Relaxed structures from a DFT study of CH4 adsorbed on bare Cu2O(111)

They can include metastable forms and reference structures, such as a clean host or a free molecule. Learned potentials proposed many of the starting structures, and made any amorphous part.

A slab (1 C, 64 Cu, 4 H and 32 O atoms), relaxed in r2SCAN+rVV10 with the first 48 atoms held:
101
Lattice="11.9648 0 0 -5.9824 10.3618 0 0 0 26" pbc="T T F"
O 3.5 1.739 5
O 9.482 1.739 5
O 0.509 6.92 5
O 6.491 6.92 5
Cu -1.04 2.603 5.627
Cu 4.942 2.603 5.627
Cu -4.031 7.784 5.627
Cu 1.951 7.784 5.627
Cu 3.378 0.077 5.687
Cu 9.361 0.077 5.687
Cu 2.124 2.662 5.716
Cu 8.107 2.662 5.716
Cu 0.387 5.258 5.687
Cu 6.369 5.258 5.687
Cu -0.867 7.843 5.716
Cu 5.116 7.843 5.716
O 0.505 3.472 6.111
O 6.487 3.472 6.111
O -2.486 8.653 6.111
O 3.496 8.653 6.111
Cu -2.011 4.684 6.224
Cu 3.971 4.684 6.224
Cu -5.002 9.865 6.224
Cu 0.98 9.865 6.224
O -0.15 0.395 7.472
O 5.833 0.395 7.472
O -3.141 5.576 7.472
O 2.841 5.576 7.472
Cu 0.05 3.676 7.914
Cu 6.032 3.676 7.914
Cu -2.941 8.857 7.914
Cu 3.041 8.857 7.914
Cu 1.334 1.229 8.211
Cu 4.325 1.218 8.158
Cu 7.316 1.229 8.211
Cu 10.307 1.218 8.158
Cu -1.658 6.41 8.211
Cu 1.334 6.399 8.158
Cu 4.325 6.41 8.211
Cu 7.316 6.399 8.158
Cu 2.772 3.872 8.253
Cu 8.754 3.872 8.253
Cu -0.219 9.053 8.253
Cu 5.763 9.053 8.253
O 2.842 2.11 8.836
O 8.824 2.11 8.836
O -0.149 7.291 8.836
O 5.833 7.291 8.836
O -0.224 3.821 9.743
O 5.728 3.799 9.734
O 2.733 8.886 9.743
O -3.238 9.005 9.74
Cu 7.239 4.737 10.281
Cu 4.234 9.848 10.268
Cu 1.249 9.852 10.287
Cu -0.25 2.096 10.428
Cu 5.756 2.076 10.424
Cu -1.707 4.731 10.363
Cu -3.213 7.284 10.431
Cu -4.72 9.909 10.395
Cu -1.736 9.859 10.426
Cu 1.288 4.636 10.46
Cu 4.241 4.601 10.491
Cu 2.769 7.17 10.458
Cu 8.793 1.77 10.662
Cu 2.762 2.025 10.662
Cu 5.828 7.036 10.67
Cu -0.215 7.121 10.663
O 11.684 0.358 11.038
O 5.765 0.346 11.07
O 8.748 5.548 11.053
O 2.777 5.472 11.217
Cu 8.577 4.111 12.283
Cu 5.479 9.41 12.38
O 8.826 1.186 12.451
O 2.684 1.965 12.498
O 5.93 6.609 12.489
O -0.301 6.908 12.503
Cu 0.263 9.643 12.561
Cu 2.67 0.138 12.752
Cu 4.375 2.631 12.791
Cu 1.065 2.775 12.812
Cu 6.077 4.797 12.838
Cu -0.371 5.095 12.838
Cu 7.309 7.801 12.803
Cu -1.761 8 12.778
Cu 7.349 2.176 12.94
Cu 10.169 2.377 12.885
Cu 2.326 5.034 12.998
Cu 4.366 7.412 13.021
Cu 1.326 7.554 13.046
Cu 2.85 9.776 12.978
O -3.269 8.807 13.354
O 5.949 3.131 13.524
O -0.474 3.421 13.503
O 2.883 8.13 13.746
H 3.537 4.718 14.532
H 1.691 5.011 14.758
C 2.695 4.901 15.228
H 2.902 5.814 15.778
H 2.623 4.027 15.871

A slab (1 C, 64 Cu, 4 H and 32 O atoms), relaxed in r2SCAN+rVV10 with the first 48 atoms held:
101
Lattice="11.9648 0 0 -5.9824 10.3618 0 0 0 26" pbc="T T F"
O 3.5 1.739 5
O 9.482 1.739 5
O 0.509 6.92 5
O 6.491 6.92 5
Cu -1.04 2.603 5.627
Cu 4.942 2.603 5.627
Cu -4.031 7.784 5.627
Cu 1.951 7.784 5.627
Cu 3.378 0.077 5.687
Cu 9.361 0.077 5.687
Cu 2.124 2.662 5.716
Cu 8.107 2.662 5.716
Cu 0.387 5.258 5.687
Cu 6.369 5.258 5.687
Cu -0.867 7.843 5.716
Cu 5.116 7.843 5.716
O 0.505 3.472 6.111
O 6.487 3.472 6.111
O -2.486 8.653 6.111
O 3.496 8.653 6.111
Cu -2.011 4.684 6.224
Cu 3.971 4.684 6.224
Cu -5.002 9.865 6.224
Cu 0.98 9.865 6.224
O -0.15 0.395 7.472
O 5.833 0.395 7.472
O -3.141 5.576 7.472
O 2.841 5.576 7.472
Cu 0.05 3.676 7.914
Cu 6.032 3.676 7.914
Cu -2.941 8.857 7.914
Cu 3.041 8.857 7.914
Cu 1.334 1.229 8.211
Cu 4.325 1.218 8.158
Cu 7.316 1.229 8.211
Cu 10.307 1.218 8.158
Cu -1.658 6.41 8.211
Cu 1.334 6.399 8.158
Cu 4.325 6.41 8.211
Cu 7.316 6.399 8.158
Cu 2.772 3.872 8.253
Cu 8.754 3.872 8.253
Cu -0.219 9.053 8.253
Cu 5.763 9.053 8.253
O 2.842 2.11 8.836
O 8.824 2.11 8.836
O -0.149 7.291 8.836
O 5.833 7.291 8.836
O -0.223 3.82 9.743
O 5.729 3.798 9.735
O 2.733 8.886 9.743
O -3.237 9.004 9.74
Cu 7.24 4.736 10.281
Cu 4.234 9.848 10.268
Cu 1.249 9.852 10.286
Cu -0.25 2.096 10.428
Cu 5.756 2.075 10.424
Cu -1.707 4.731 10.363
Cu -3.213 7.283 10.431
Cu -4.719 9.909 10.394
Cu -1.736 9.858 10.427
Cu 1.288 4.636 10.46
Cu 4.241 4.601 10.49
Cu 2.77 7.17 10.457
Cu 8.794 1.769 10.662
Cu 2.763 2.023 10.662
Cu 5.828 7.035 10.67
Cu -0.214 7.121 10.663
O 11.684 0.358 11.038
O 5.765 0.345 11.07
O 8.748 5.547 11.053
O 2.777 5.472 11.216
Cu 8.577 4.109 12.281
Cu 5.482 9.408 12.378
O 8.829 1.184 12.451
O 2.684 1.963 12.498
O 5.931 6.606 12.488
O -0.298 6.909 12.503
Cu 0.267 9.644 12.562
Cu 2.671 0.136 12.752
Cu 4.377 2.628 12.791
Cu 1.067 2.774 12.811
Cu 6.079 4.793 12.837
Cu -0.368 5.096 12.838
Cu 7.31 7.798 12.803
Cu -1.76 8 12.778
Cu 7.351 2.173 12.94
Cu 10.171 2.377 12.884
Cu 2.329 5.033 12.998
Cu 4.369 7.41 13.021
Cu 1.329 7.554 13.047
Cu 2.853 9.774 12.978
O -3.268 8.805 13.353
O 5.951 3.127 13.523
O -0.472 3.421 13.502
O 2.886 8.128 13.747
H 3.541 4.723 14.526
H 1.695 5.001 14.761
C 2.701 4.892 15.227
H 2.904 5.802 15.785
H 2.638 4.011 15.861

A slab (1 C, 64 Cu, 4 H and 32 O atoms), relaxed in r2SCAN+rVV10 with the first 48 atoms held:
101
Lattice="11.9648 0 0 -5.9824 10.3618 0 0 0 26" pbc="T T F"
O 3.5 1.739 5
O 9.482 1.739 5
O 0.509 6.92 5
O 6.491 6.92 5
Cu -1.04 2.603 5.627
Cu 4.942 2.603 5.627
Cu -4.031 7.784 5.627
Cu 1.951 7.784 5.627
Cu 3.378 0.077 5.687
Cu 9.361 0.077 5.687
Cu 2.124 2.662 5.716
Cu 8.107 2.662 5.716
Cu 0.387 5.258 5.687
Cu 6.369 5.258 5.687
Cu -0.867 7.843 5.716
Cu 5.116 7.843 5.716
O 0.505 3.472 6.111
O 6.487 3.472 6.111
O -2.486 8.653 6.111
O 3.496 8.653 6.111
Cu -2.011 4.684 6.224
Cu 3.971 4.684 6.224
Cu -5.002 9.865 6.224
Cu 0.98 9.865 6.224
O -0.15 0.395 7.472
O 5.833 0.395 7.472
O -3.141 5.576 7.472
O 2.841 5.576 7.472
Cu 0.05 3.676 7.914
Cu 6.032 3.676 7.914
Cu -2.941 8.857 7.914
Cu 3.041 8.857 7.914
Cu 1.334 1.229 8.211
Cu 4.325 1.218 8.158
Cu 7.316 1.229 8.211
Cu 10.307 1.218 8.158
Cu -1.658 6.41 8.211
Cu 1.334 6.399 8.158
Cu 4.325 6.41 8.211
Cu 7.316 6.399 8.158
Cu 2.772 3.872 8.253
Cu 8.754 3.872 8.253
Cu -0.219 9.053 8.253
Cu 5.763 9.053 8.253
O 2.842 2.11 8.836
O 8.824 2.11 8.836
O -0.149 7.291 8.836
O 5.833 7.291 8.836
O -0.246 3.705 9.745
O 5.741 3.823 9.741
O -3.26 9.003 9.736
O 2.742 8.979 9.735
Cu -1.722 4.683 10.285
Cu 1.264 4.655 10.27
Cu 1.253 9.934 10.295
Cu 5.747 2.101 10.432
Cu 4.254 4.685 10.437
Cu 7.238 4.719 10.382
Cu -3.2 7.281 10.427
Cu 2.753 7.255 10.422
Cu -1.761 9.9 10.355
Cu -0.249 1.987 10.456
Cu -4.756 9.831 10.464
Cu 4.249 9.765 10.483
Cu 8.717 1.846 10.666
Cu 2.793 1.947 10.664
Cu -0.242 6.952 10.66
Cu 5.8 7.205 10.663
O -3.196 5.545 11.044
O 5.72 0.368 11.061
O 2.724 5.523 11.061
O 11.692 0.288 11.211
Cu -0.069 9.293 12.288
Cu 8.992 4.233 12.386
O -0.332 6.372 12.45
O 8.555 1.419 12.482
O 2.805 1.746 12.506
O 5.814 7.142 12.501
Cu 2.233 4.477 12.561
Cu 7.178 2.61 12.796
Cu 4.276 2.829 12.778
Cu 5.834 5.314 12.75
Cu 4.12 7.806 12.786
Cu -4.535 7.962 12.808
Cu 2.423 9.97 12.84
Cu -3.109 10.293 12.83
Cu 1.148 7.354 12.948
Cu -1.674 7.567 12.871
Cu 10.11 2.234 13.026
Cu 1.177 2.386 13.05
Cu -0.343 4.603 12.984
Cu -5.805 10.221 12.994
O 5.794 3.62 13.349
O 2.551 8.305 13.53
O -2.994 8.616 13.487
O -0.378 2.958 13.755
H 4.943 9.888 14.521
H -5.18 10.2 14.754
C 5.782 10.07 15.221
H 11.546 0.613 15.783
H 5.863 9.189 15.853

A slab (1 C, 64 Cu, 4 H and 32 O atoms), relaxed in r2SCAN+rVV10 with the first 48 atoms held:
101
Lattice="11.9648 0 0 -5.9824 10.3618 0 0 0 26" pbc="T T F"
O 3.5 1.739 5
O 9.482 1.739 5
O 0.509 6.92 5
O 6.491 6.92 5
Cu -1.04 2.603 5.627
Cu 4.942 2.603 5.627
Cu -4.031 7.784 5.627
Cu 1.951 7.784 5.627
Cu 3.378 0.077 5.687
Cu 9.361 0.077 5.687
Cu 2.124 2.662 5.716
Cu 8.107 2.662 5.716
Cu 0.387 5.258 5.687
Cu 6.369 5.258 5.687
Cu -0.867 7.843 5.716
Cu 5.116 7.843 5.716
O 0.505 3.472 6.111
O 6.487 3.472 6.111
O -2.486 8.653 6.111
O 3.496 8.653 6.111
Cu -2.011 4.684 6.224
Cu 3.971 4.684 6.224
Cu -5.002 9.865 6.224
Cu 0.98 9.865 6.224
O -0.15 0.395 7.472
O 5.833 0.395 7.472
O -3.141 5.576 7.472
O 2.841 5.576 7.472
Cu 0.05 3.676 7.914
Cu 6.032 3.676 7.914
Cu -2.941 8.857 7.914
Cu 3.041 8.857 7.914
Cu 1.334 1.229 8.211
Cu 4.325 1.218 8.158
Cu 7.316 1.229 8.211
Cu 10.307 1.218 8.158
Cu -1.658 6.41 8.211
Cu 1.334 6.399 8.158
Cu 4.325 6.41 8.211
Cu 7.316 6.399 8.158
Cu 2.772 3.872 8.253
Cu 8.754 3.872 8.253
Cu -0.219 9.053 8.253
Cu 5.763 9.053 8.253
O 2.842 2.11 8.836
O 8.824 2.11 8.836
O -0.149 7.291 8.836
O 5.833 7.291 8.836
O 5.736 3.705 9.745
O -0.241 3.823 9.741
O -3.24 8.98 9.735
O 2.723 9.004 9.737
Cu 4.26 4.683 10.285
Cu 7.247 4.655 10.27
Cu -4.729 9.935 10.295
Cu -0.234 2.101 10.432
Cu -1.728 4.685 10.437
Cu 1.256 4.719 10.383
Cu -3.229 7.256 10.422
Cu 2.783 7.281 10.427
Cu 4.222 9.9 10.354
Cu 5.734 1.987 10.456
Cu -1.733 9.765 10.484
Cu 1.227 9.831 10.464
Cu 2.735 1.847 10.667
Cu 8.776 1.948 10.664
Cu 5.741 6.951 10.66
Cu -0.182 7.206 10.663
O 2.787 5.545 11.044
O 11.703 0.368 11.061
O 8.707 5.523 11.06
O 5.71 0.288 11.212
Cu 5.914 9.293 12.288
Cu 3.011 4.234 12.387
O 5.651 6.371 12.45
O 2.573 1.421 12.482
O 8.79 1.747 12.506
O -0.168 7.145 12.501
Cu 8.218 4.478 12.561
Cu 1.196 2.612 12.795
Cu 10.26 2.83 12.778
Cu -0.148 5.316 12.75
Cu -1.861 7.808 12.786
Cu 1.448 7.963 12.808
Cu -3.558 9.972 12.84
Cu 2.876 10.293 12.829
Cu 7.131 7.354 12.948
Cu 4.309 7.566 12.871
Cu 4.129 2.234 13.026
Cu 7.162 2.386 13.049
Cu 5.64 4.602 12.984
Cu 0.183 10.223 12.994
O -0.187 3.622 13.349
O -3.431 8.306 13.529
O 2.99 8.616 13.487
O 5.607 2.958 13.755
H -1.025 9.889 14.525
H 0.816 10.208 14.753
C -0.184 10.071 15.222
H 5.578 0.61 15.789
H -0.098 9.187 15.85

A slab (64 Cu and 32 O atoms), relaxed in r2SCAN+rVV10 with the first 48 atoms held:
96
Lattice="11.9648 0 0 -5.9824 10.3618 0 0 0 26" pbc="T T F"
O 3.5 1.739 5
O 9.482 1.739 5
O 0.509 6.92 5
O 6.491 6.92 5
Cu -1.04 2.603 5.627
Cu 4.942 2.603 5.627
Cu -4.031 7.784 5.627
Cu 1.951 7.784 5.627
Cu 3.378 0.077 5.687
Cu 9.361 0.077 5.687
Cu 2.124 2.662 5.716
Cu 8.107 2.662 5.716
Cu 0.387 5.258 5.687
Cu 6.369 5.258 5.687
Cu -0.867 7.843 5.716
Cu 5.116 7.843 5.716
O 0.505 3.472 6.111
O 6.487 3.472 6.111
O -2.486 8.653 6.111
O 3.496 8.653 6.111
Cu -2.011 4.684 6.224
Cu 3.971 4.684 6.224
Cu -5.002 9.865 6.224
Cu 0.98 9.865 6.224
O -0.15 0.395 7.472
O 5.833 0.395 7.472
O -3.141 5.576 7.472
O 2.841 5.576 7.472
Cu 0.05 3.676 7.914
Cu 6.032 3.676 7.914
Cu -2.941 8.857 7.914
Cu 3.041 8.857 7.914
Cu 1.334 1.229 8.211
Cu 4.325 1.218 8.158
Cu 7.316 1.229 8.211
Cu 10.307 1.218 8.158
Cu -1.658 6.41 8.211
Cu 1.334 6.399 8.158
Cu 4.325 6.41 8.211
Cu 7.316 6.399 8.158
Cu 2.772 3.872 8.253
Cu 8.754 3.872 8.253
Cu -0.219 9.053 8.253
Cu 5.763 9.053 8.253
O 2.842 2.11 8.836
O 8.824 2.11 8.836
O -0.149 7.291 8.836
O 5.833 7.291 8.836
O -0.218 3.782 9.747
O 5.722 3.779 9.728
O -3.235 8.917 9.739
O 2.727 8.972 9.738
Cu 7.254 4.702 10.247
Cu 4.233 4.737 10.276
Cu -4.705 9.89 10.312
Cu 1.209 9.89 10.289
Cu 4.244 9.853 10.336
Cu -0.218 2.052 10.434
Cu 5.727 2.051 10.404
Cu -1.698 4.665 10.432
Cu 1.265 4.685 10.418
Cu -3.215 7.197 10.446
Cu 2.785 7.254 10.444
Cu -1.74 9.767 10.434
Cu 2.737 1.848 10.666
Cu 8.835 1.842 10.673
Cu 5.794 6.933 10.667
Cu -0.146 7.158 10.668
O 5.697 0.335 11.1
O 11.721 0.313 11.066
O 2.766 5.536 11.122
O 8.741 5.469 11.107
Cu 8.368 4.056 12.321
Cu 5.86 9.199 12.263
Cu 3.125 4.145 12.373
O 5.797 6.246 12.432
O 2.617 1.427 12.484
O 8.919 1.383 12.493
O -0.102 7.035 12.512
Cu 0.464 9.871 12.646
Cu 1.211 2.574 12.799
Cu 10.315 2.554 12.8
Cu -0.151 5.208 12.763
Cu -1.74 7.822 12.808
Cu -3.482 9.977 12.825
Cu 5.791 4.445 12.893
Cu 7.227 7.33 12.882
Cu 4.416 7.358 12.945
Cu 4.232 2.142 12.988
Cu 7.291 2.061 13.016
Cu 1.508 7.741 13.014
Cu 2.962 9.965 12.979
O -0.226 3.511 13.346
O -3.351 8.303 13.468
O 5.774 2.79 13.645
O 3.079 8.306 13.679
